Relaxed surfaces of Nd2MgTiO6 (P21/c)

Miller indices refer to the conventional cell with roughly a = 5.4 Å, b = 5.6 Å, c = 9.5 Å, beta = 125.0°. A slab's termination, or an adsorbate's site, needn't be the most stable one. Unless it was free, the lattice is the bulk crystal's, which may come from another functional.

A (111) slab (8 Mg, 16 Nd, 48 O and 8 Ti atoms), relaxed in r2SCAN:
80
Lattice="7.8317 0 0 -0.2143 11.0382 0 0 0 26.1388" pbc="T T F"
O -0.137 7.418 7.909
O 0.175 1.86 8.003
O 3.737 3.726 7.97
O 3.692 9.193 8.03
O 5.738 10.836 8.553
Nd 5.859 8.308 8.824
Mg -0.006 5.667 8.899
Nd 1.74 8.276 8.886
Mg 0.068 0.114 8.987
Nd 6.141 2.671 8.985
O 5.88 5.067 8.958
Ti 3.908 5.185 8.987
O 2.099 5.899 8.991
Ti 3.96 10.746 9.034
Nd 2.069 2.477 9.064
O 1.921 10.976 9.237
O 4.227 1.531 9.829
O 4.381 6.977 10.049
O 0.394 3.871 10.092
O 7.534 9.379 10.099
O 7.48 1.224 10.599
O 3.671 4.35 10.596
O 7.622 6.635 10.67
O 4.17 9.908 10.651
O 1.919 8.196 11.236
Nd 1.852 5.63 11.51
O 2.007 2.187 11.628
Mg 4.019 2.64 11.641
Nd 5.707 5.599 11.553
Ti 0.104 2.745 11.673
O 6.013 3.214 11.686
Mg 3.929 8.187 11.69
Ti 0.024 8.258 11.73
Nd 2.146 10.879 11.761
Nd 6.008 10.825 11.916
O 5.955 8.264 12.162
O 4.405 1.004 12.824
O 3.647 6.518 12.83
O 0.265 9.9 12.752
O 0.543 4.234 12.854
O 7.66 1.642 13.315
O 0.372 7.166 13.309
O 3.476 9.449 13.285
O 3.754 3.783 13.387
O 5.896 5.42 13.977
Nd 5.843 2.859 14.223
Nd 1.873 2.805 14.378
Ti 3.995 5.426 14.409
Mg 0.09 5.497 14.449
Mg 0.214 0.005 14.498
O 2.226 0.458 14.511
O 5.837 10.47 14.452
Ti 3.915 10.939 14.465
Nd 2.167 8.054 14.629
Nd 6.144 8.085 14.586
O 2.1 5.487 14.903
O 4.585 1.422 15.54
O 7.681 3.775 15.487
O 4.229 7.049 15.469
O 0.348 9.333 15.543
O 4.317 4.305 16.04
O 3.625 9.812 16.047
O 7.47 6.707 16.089
O 0.006 1.115 16.31
O 2.098 2.708 16.902
Nd 2.164 0.169 17.075
Ti 0.059 2.938 17.105
O 1.92 7.785 17.148
Mg 4.166 2.532 17.151
Mg 4.025 8.017 17.24
Ti 0.111 8.498 17.152
O 5.97 8.616 17.18
Nd 5.71 11.012 17.154
Nd 2.279 5.407 17.253
Nd 5.992 5.376 17.315
O 6.112 2.848 17.585
O 4.058 0.785 18.136
O 0.327 4.49 18.109
O 4.156 6.266 18.23
O 0.282 9.958 18.169

A (11-3) slab (8 Mg, 16 Nd, 48 O and 8 Ti atoms), relaxed in r2SCAN:
80
Lattice="7.8317 0 0 0.212 11.0399 0 0 0 26.2854" pbc="T T F"
O 3.919 10.208 8.038
O 7.638 1.007 8.052
O 3.947 4.755 8.087
O 0.179 6.503 8.09
O 6.078 8.397 8.601
Nd 5.942 10.836 8.887
Nd 2.031 10.957 8.948
Mg 3.917 2.969 8.985
O 5.994 3.09 9.043
Nd 5.984 5.466 9.049
Mg 4.087 8.444 9.008
O 1.957 2.315 9.089
Ti 7.795 2.511 9.107
Nd 2.182 5.651 9.127
Ti 7.844 8.023 9.109
O 2.039 8.198 9.296
O 0.392 4.304 9.978
O 7.819 9.851 9.991
O 4.344 1.184 10.23
O 4.247 6.662 10.152
O 7.488 7.098 10.627
O 7.606 1.683 10.724
O 4.371 9.453 10.736
O 3.679 3.932 10.757
O 2.026 0.062 11.29
Nd 1.903 2.603 11.589
Nd 5.656 2.676 11.671
Mg 0.113 5.461 11.715
O 2.119 6.006 11.729
Mg 0.243 10.98 11.746
Ti 3.93 0.026 11.783
O 5.914 5.043 11.758
Ti 4.007 5.574 11.774
Nd 2.375 8.376 11.812
Nd 6.143 8.448 11.966
O 6.059 10.981 12.229
O 0.452 9.268 12.836
O 3.68 1.633 12.854
O 4.392 7.162 12.859
O 0.545 3.914 12.985
O 3.69 9.902 13.3
O 0.342 1.143 13.431
O 3.782 4.549 13.449
O 7.674 6.655 13.427
O 6.008 2.835 14.056
Nd 5.923 5.368 14.319
Ti 0.092 2.75 14.502
Mg 3.992 2.836 14.539
Nd 1.86 5.441 14.474
Ti 0.227 8.243 14.511
O 6.152 8.773 14.527
Nd 6.198 0.1 14.614
O 2.115 7.81 14.557
Mg 4.122 8.355 14.57
Nd 2.119 0.173 14.697
O 1.996 2.714 14.996
O 7.695 4.363 15.55
O 0.555 9.884 15.529
O 4.248 1.094 15.561
O 4.578 6.718 15.658
O 7.51 1.593 16.056
O 7.819 7.154 16.134
O 4.247 3.965 16.294
O 3.843 9.512 16.308
O 2.196 5.618 16.99
Ti 4.059 0.265 17.179
O 2.066 0.462 17.197
Ti 4.222 5.793 17.176
Nd 2.053 8.165 17.159
Nd 6.082 8.35 17.236
O 6.072 10.727 17.242
Nd 2.203 2.859 17.338
Mg 0.148 5.372 17.278
Mg 0.318 10.847 17.3
Nd 6.124 2.98 17.398
O 5.988 5.419 17.685
O 4.216 1.769 18.233
O 0.315 3.609 18.248
O 4.055 7.313 18.195
O 0.287 9.061 18.198

A (10-1) slab (4 Mg, 8 Nd, 24 O and 4 Ti atoms), relaxed in r2SCAN:
40
Lattice="5.6127 0 0 0 7.7827 0 0 0 26.049" pbc="T T F"
O 3.617 0.134 7.993
O 3.85 3.782 8.06
O 0.001 5.789 8.567
Mg 5.434 0.009 8.903
Nd 2.661 1.947 8.88
Nd 3.04 5.932 8.922
Ti 5.443 3.989 9.004
O 0.237 2.02 9.097
O 1.608 4.221 9.997
O 1.636 7.502 10.144
O 4.554 4.2 10.592
O 4.438 7.41 10.626
O 3.05 1.895 11.14
Nd 0.351 5.853 11.566
Ti 2.836 0.012 11.689
Nd 5.422 1.933 11.654
Mg 2.821 3.876 11.653
O 2.697 5.895 12.142
O 1.26 0.425 12.777
O 1.17 3.496 12.821
O 3.976 0.4 13.228
O 4.066 3.471 13.272
O 5.504 5.783 13.907
Mg 0.015 0.02 14.396
Nd 2.616 1.962 14.395
Ti 0.03 3.884 14.36
Nd 3.157 5.825 14.483
O 0.243 2 14.909
O 1.631 4.268 15.423
O 1.748 7.478 15.457
O 4.442 4.176 15.905
O 4.415 7.457 16.052
O 3.043 1.875 16.952
Ti 2.637 7.689 17.045
Mg 2.628 3.886 17.146
Nd 0.234 5.746 17.127
Nd 5.467 1.948 17.169
O 2.808 5.889 17.482
O 1.044 0.114 17.989
O 0.81 3.761 18.056
